Relaxed surfaces of Sc3B4Br (P-6m2)

Miller indices refer to the conventional cell with roughly a = 3.2 Å, c = 11.1 Å. A slab's termination, or an adsorbate's site, needn't be the most stable one. Unless it was free, the lattice is the bulk crystal's, which may come from another functional.

A (0001) slab (8 B, 2 Br and 6 Sc atoms), relaxed in r2SCAN:
16
Lattice="3.2333 0 0 0 5.6002 0 0 0 25.9131" pbc="T T F"
Br 1.617 4.598 7.536
Sc 0 5.59 9.547
Sc 1.617 2.83 9.58
B 1.617 0.939 11.175
B 0 1.872 11.188
B 0 3.748 11.182
B 1.617 4.684 11.207
Sc 0 0.008 12.963
Sc 1.617 2.808 12.95
B 1.617 0.948 14.731
B 0 1.884 14.706
B 0 3.739 14.738
B 1.617 4.672 14.725
Sc 0 0.029 16.333
Sc 1.617 2.79 16.366
Br 0 1.798 18.378

A (11-22) slab (28 B, 7 Br and 21 Sc atoms), relaxed in r2SCAN:
56
Lattice="5.6002 0 0 0 11.4779 0 0 0 26.1055" pbc="T T F"
Sc 5.569 7.917 7.341
Br 4.697 5.36 7.569
B 1.965 8.954 8.077
B 3.671 8.995 8.09
Sc 5.59 10.708 8.445
Sc 2.847 6.973 8.947
B 3.661 0.808 9.141
B 1.941 0.784 9.155
Sc 0.007 2.157 9.173
Br 1.864 4.471 9.55
B 0.939 8.48 9.483
B 4.681 8.521 9.5
Sc 2.796 10.169 10.049
Sc 0.007 6.458 10.43
B 0.921 0.398 10.583
B 4.662 0.37 10.569
Sc 2.789 1.916 10.997
B 1.853 7.99 10.994
B 3.743 7.957 10.985
Br 4.687 3.943 11.313
Sc 5.598 9.689 11.55
Sc 2.792 5.948 11.977
B 1.85 11.38 12.103
B 3.725 11.416 12.114
B 0.92 7.471 12.485
B 4.661 7.504 12.497
Sc 5.577 1.445 12.563
Br 1.867 3.462 13.053
Sc 2.788 9.201 13.053
Sc 5.577 5.479 13.543
B 0.92 10.93 13.62
B 4.661 10.898 13.609
B 1.85 7.021 14.002
B 3.725 6.986 13.992
Sc 2.792 0.976 14.129
Sc 5.598 8.712 14.555
Br 4.687 2.98 14.793
Sc 2.789 5.008 15.108
B 1.853 10.412 15.112
B 3.743 10.445 15.12
B 0.921 6.526 15.522
B 4.662 6.554 15.537
Sc 0.007 0.466 15.676
Sc 2.796 8.233 16.056
Br 1.864 2.453 16.556
B 0.939 9.922 16.623
B 4.681 9.88 16.605
Sc 0.007 4.767 16.932
B 1.941 6.14 16.951
B 3.661 6.116 16.964
Sc 2.847 11.429 17.159
Sc 5.59 7.694 17.661
B 1.965 9.448 18.028
B 3.671 9.407 18.016
Br 4.697 1.564 18.537
Sc 5.569 10.485 18.765

A (11-23) slab (56 B, 14 Br and 42 Sc atoms), relaxed in r2SCAN:
112
Lattice="5.6002 0 0 0 24.0674 0 0 0 25.2568" pbc="T T F"
Br 1.795 18.488 7.256
Br 4.703 6.248 7.357
Sc 5.57 8.811 7.454
Sc 2.765 20.943 7.627
Sc 0.003 24.052 7.673
B 1.969 9.773 8.316
B 3.665 9.807 8.335
Sc 2.828 14.601 8.279
B 1.937 1.468 8.404
B 3.675 1.493 8.407
B 0.8 13.626 8.488
B 4.819 13.608 8.497
B 4.744 21.946 8.522
Sc 0.021 2.85 8.591
B 0.881 21.976 8.554
Sc 2.848 7.688 8.918
Sc 5.598 11.416 8.869
Sc 0.038 19.809 9.046
Br 1.875 5.116 9.218
Br 4.605 17.259 9.245
Sc 2.808 23.444 9.172
B 0.944 9.111 9.639
B 4.677 9.145 9.66
B 4.662 0.973 9.83
B 1.873 13.064 9.756
B 3.72 13.092 9.781
B 1.857 21.224 9.837
B 3.756 21.192 9.814
B 0.931 1.014 9.852
Sc 0.011 7.001 10.314
Sc 2.795 2.451 10.366
Sc 2.798 10.788 10.395
Sc 5.597 14.576 10.404
Sc 2.816 19.088 10.468
Sc 0 22.819 10.635
Br 4.705 4.4 10.927
Br 1.863 16.522 10.978
B 1.86 8.446 11.072
B 3.744 8.416 11.06
B 0.928 12.393 11.168
B 4.648 12.366 11.155
B 0.933 20.485 11.233
B 4.664 20.518 11.247
B 1.866 0.348 11.32
B 3.724 0.386 11.334
Sc 2.796 6.296 11.799
Sc 5.598 10.086 11.822
Sc 2.758 13.865 11.823
Sc 5.589 1.821 11.919
Sc 5.591 18.36 11.947
Sc 2.798 22.146 12.022
B 0.929 7.739 12.476
B 4.664 7.771 12.492
Br 1.893 3.736 12.628
B 1.862 11.697 12.593
B 3.72 11.732 12.61
Br 4.633 15.77 12.628
B 3.72 19.808 12.646
B 1.862 19.844 12.664
B 0.929 23.801 12.781
B 4.664 23.769 12.765
Sc 2.798 9.395 13.235
Sc 5.589 5.652 13.337
Sc 5.591 13.181 13.309
Sc 2.758 17.675 13.434
Sc 5.598 21.455 13.434
Sc 2.796 1.177 13.457
B 1.866 7.124 13.936
B 3.724 7.087 13.923
B 4.664 11.022 14.01
B 0.933 11.055 14.024
B 0.928 19.148 14.088
B 4.648 19.174 14.101
B 1.86 23.094 14.185
B 3.744 23.124 14.197
Br 4.705 3.073 14.33
Br 1.863 15.018 14.279
Sc 0 8.721 14.622
Sc 2.816 12.452 14.789
Sc 0.011 0.471 14.943
Sc 2.795 5.022 14.89
Sc 5.597 16.964 14.853
Sc 2.798 20.752 14.862
B 0.931 6.459 15.405
B 4.662 6.5 15.426
B 1.857 10.316 15.419
B 3.756 10.348 15.442
B 3.72 18.449 15.476
B 1.873 18.477 15.501
B 0.944 22.43 15.618
B 4.677 22.395 15.597
Br 1.875 2.356 16.039
Br 4.605 14.281 16.012
Sc 2.808 8.096 16.085
Sc 0.038 11.732 16.21
Sc 2.848 23.852 16.339
Sc 5.598 20.125 16.388
Sc 0.021 4.623 16.666
B 0.881 9.564 16.703
B 4.744 9.594 16.735
B 3.675 5.98 16.85
B 0.8 17.914 16.769
B 4.819 17.932 16.759
B 1.937 6.005 16.853
B 3.665 21.734 16.922
B 1.969 21.768 16.941
Sc 2.828 16.939 16.978
Sc 0.003 7.488 17.584
Sc 2.765 10.598 17.63
Sc 5.57 22.729 17.803
Br 4.703 1.225 17.9
Br 1.795 13.053 18.001

A (11-23) slab (28 B, 7 Br and 21 Sc atoms), relaxed in r2SCAN with the first 21 atoms held:
56
Lattice="5.6002 0 0 2.8001 12.0337 0 0 0 25.1353" pbc="T T F"
B 1.867 0.298 11.114
B 3.733 0.335 11.13
Br 4.667 4.388 11.149
B 3.733 8.441 11.167
B 7.467 8.478 11.184
Sc 5.6 1.781 11.767
Sc 5.6 10.079 11.889
Sc 2.8 6.344 12.01
Br 1.867 3.736 12.628
B 6.534 7.79 12.647
B 3.733 11.717 12.61
B 7.467 11.68 12.594
B 4.667 7.826 12.663
Sc 2.8 1.129 13.247
Sc 2.8 9.427 13.368
Sc 5.6 5.692 13.49
Br 4.667 3.085 14.108
B 3.733 7.138 14.126
B 1.867 7.175 14.143
B 4.667 11.029 14.073
B 6.534 11.065 14.089
Br 4.629 6.26 7.338
Sc 2.808 11.956 7.545
Sc 5.571 8.768 7.558
B 1.945 1.435 8.258
B 3.676 1.459 8.265
B 3.682 9.843 8.435
B 7.545 9.819 8.407
Sc 5.636 2.817 8.458
Sc 2.84 7.691 9.013
Sc 5.613 11.35 9.004
Br 1.825 5.114 9.287
B 4.666 0.937 9.674
B 0.937 0.968 9.69
B 6.554 9.088 9.729
B 4.661 9.125 9.751
Sc 2.797 2.437 10.239
Sc 5.616 6.998 10.474
Sc 2.803 10.737 10.496
Sc 5.613 0.496 14.756
Sc 5.603 8.757 14.826
Sc 2.806 4.953 14.888
B 4.688 6.491 15.537
B 6.534 6.47 15.52
B 3.746 10.447 15.526
B 7.48 10.414 15.509
Br 1.798 2.37 15.943
Sc 5.65 11.889 16.212
Sc 2.806 8.155 16.391
B 3.613 5.938 16.797
B 2.033 5.956 16.793
B 4.771 9.823 16.871
B 6.468 9.786 16.853
Sc 5.644 4.927 16.992
Sc 2.768 10.815 17.704
Br 4.63 1.298 17.879

A (21-33) slab (44 B, 11 Br and 33 Sc atoms), relaxed in r2SCAN with the first 31 atoms held:
88
Lattice="8.5545 0 0 0.611 11.4616 0 0 0 25.4449" pbc="T T F"
Sc 2.444 6.758 10.778
B 3.055 0.644 10.851
B 0.611 8.374 10.876
B 6.721 0.411 11.518
Br 1.222 4.314 11.542
Sc 4.888 2.065 11.628
B 4.277 8.217 11.565
Sc 2.444 9.996 11.711
Sc 7.943 6.465 11.795
B 8.555 0.351 11.868
B 6.11 8.081 11.893
B 3.666 0.117 12.535
Sc 1.833 1.772 12.645
Br 6.721 4.021 12.558
B 1.222 7.924 12.582
Sc 7.943 9.703 12.728
Sc 4.888 6.172 12.811
B 5.499 0.058 12.885
B 3.055 7.788 12.91
Br 3.666 3.727 13.575
B 6.721 7.631 13.599
B 1.222 11.286 13.552
Sc 7.332 1.479 13.661
Sc 4.888 9.409 13.745
Sc 1.833 5.878 13.828
B 8.555 7.495 13.927
B 3.055 11.227 13.902
Br 0.611 3.434 14.592
B 3.666 7.338 14.616
B 6.721 10.993 14.568
Sc 4.277 1.186 14.678
Br 5.122 6.221 6.881
Sc 0.627 11.387 6.858
Sc 3.166 7.959 7.653
Sc 6.109 11.029 7.701
B 1.923 1.329 7.781
B 8.01 9.536 7.778
B 3.549 1.401 7.946
Br 1.872 5.561 7.987
B 1.149 9.358 8.018
Sc 5.522 2.68 8.305
B 7.346 1.135 8.569
Sc 8.569 7.412 8.707
B 4.93 9.194 8.729
Sc 3.075 10.789 8.748
B 0.584 1.189 8.845
B 6.735 9.048 8.94
Br 7.367 4.878 9.162
B 4.289 0.987 9.529
Sc 2.431 2.67 9.565
Sc 5.529 7.067 9.629
B 1.836 8.793 9.583
Sc 8.577 10.59 9.816
B 6.115 0.918 9.858
B 3.698 8.652 9.917
Br 4.289 4.603 10.274
B 1.226 0.733 10.541
Sc 7.92 2.384 10.565
B 7.331 8.484 10.571
Sc 5.506 10.291 10.763
Sc 1.828 9.123 14.722
Sc 7.34 5.571 14.881
B 5.487 7.194 14.901
B 8.558 10.951 14.887
B 3.647 10.734 15.528
B 0.61 7.076 15.602
Sc 7.331 8.828 15.642
Sc 1.231 0.891 15.724
Sc 4.29 5.302 15.907
B 2.425 6.945 15.938
B 5.504 10.674 15.894
Br 6.05 3.074 16.116
B 0.612 10.403 16.534
B 6.146 6.796 16.601
Sc 6.732 0.508 16.725
Sc 4.296 8.631 16.706
B 7.914 6.793 16.796
B 2.422 10.301 16.759
Br 2.576 2.623 17.507
Sc 1.18 5.516 17.497
B 3.23 6.611 17.514
B 6.207 10.064 17.477
B 4.836 6.646 17.701
B 7.891 9.883 17.679
Sc 1.246 8.451 17.812
Sc 4.216 11.392 17.779
Sc 6.841 7.934 18.628
Br 0.428 6.785 20.038

A (11-21) slab (56 B, 14 Br and 42 Sc atoms), relaxed in r2SCAN:
112
Lattice="5.6002 0 0 0 22.2623 0 0 0 26.0966" pbc="T T F"
Br 1.608 5.462 7.376
Br 4.32 16.641 7.372
Sc 2.904 13.96 7.585
Sc 0.02 22.159 7.638
Sc 0.086 2.946 7.72
B 1.965 1.538 7.917
B 3.695 1.568 7.916
B 0.834 12.907 7.971
B 4.861 12.879 7.99
Sc 0.088 7.813 8.371
Sc 2.872 19.02 8.502
B 1.98 9.127 8.926
B 3.678 9.104 8.914
Sc 0.028 10.834 8.928
B 0.896 20.373 9.062
B 4.742 20.395 9.069
Sc 2.821 21.978 9.224
B 1.906 12.707 9.32
B 3.75 12.736 9.344
B 0.95 1.51 9.432
B 4.675 1.475 9.416
Sc 2.808 3.056 9.51
Br 4.627 5.217 9.468
Sc 0.019 14.38 9.53
Br 1.806 16.533 9.524
Sc 2.804 7.273 10.076
Sc 0.001 18.502 10.193
B 0.944 8.837 10.37
B 4.678 8.869 10.361
B 3.75 20.028 10.526
B 1.858 20.064 10.524
Sc 2.816 10.683 10.596
Sc 0.012 21.819 10.824
B 0.947 12.444 10.867
B 4.671 12.414 10.864
B 1.875 1.285 11.017
B 3.733 1.323 11.018
Sc 2.782 14.056 11.071
Sc 5.591 2.88 11.165
Br 1.847 4.97 11.305
Br 4.623 16.168 11.345
Sc 5.59 7.045 11.671
Sc 2.783 18.222 11.788
B 1.865 8.64 11.943
B 3.737 8.607 11.935
B 0.931 19.77 12.094
B 4.665 19.806 12.104
Sc 0.003 10.417 12.17
B 1.871 12.184 12.434
B 3.729 12.215 12.441
Sc 2.8 21.577 12.361
B 0.931 1.108 12.596
B 4.667 1.077 12.591
Sc 5.593 13.797 12.675
Sc 2.792 2.678 12.803
Br 4.66 4.744 13.048
Br 1.838 15.875 13.048
Sc 2.792 6.809 13.293
Sc 5.593 17.952 13.422
B 0.931 8.38 13.5
B 4.667 8.41 13.506
Sc 2.8 10.172 13.736
B 3.729 19.535 13.655
B 1.871 19.566 13.663
Sc 0.003 21.333 13.927
B 4.665 11.944 13.993
B 0.931 11.98 14.003
B 1.865 0.847 14.154
B 3.737 0.881 14.161
Sc 2.783 13.528 14.309
Sc 5.59 2.442 14.426
Br 1.847 4.517 14.792
Br 4.623 15.581 14.752
Sc 5.591 6.608 14.931
Sc 2.782 17.694 15.026
B 1.875 8.203 15.08
B 3.733 8.165 15.078
B 0.947 19.305 15.229
B 4.671 19.336 15.233
Sc 0.012 9.931 15.273
Sc 2.816 21.066 15.501
B 1.858 11.686 15.572
B 3.75 11.722 15.571
B 4.678 0.618 15.736
B 0.944 0.651 15.726
Sc 0.001 13.248 15.903
Sc 2.804 2.215 16.021
Br 4.627 4.27 16.628
Sc 2.808 6.431 16.586
Br 1.806 15.217 16.573
Sc 0.019 17.37 16.567
B 0.95 7.978 16.664
B 4.675 8.013 16.681
B 1.906 19.043 16.777
B 3.75 19.014 16.753
Sc 2.821 9.771 16.872
B 0.896 11.377 17.034
B 4.742 11.355 17.027
B 1.98 0.36 17.17
B 3.678 0.384 17.182
Sc 0.028 20.915 17.169
Sc 2.872 12.73 17.595
Sc 0.088 1.674 17.725
B 0.834 18.842 18.126
B 4.861 18.871 18.107
B 1.965 7.949 18.179
B 3.695 7.919 18.18
Sc 0.086 6.541 18.377
Sc 0.02 9.591 18.459
Sc 2.904 17.789 18.511
Br 1.608 4.026 18.72
Br 4.32 15.109 18.724
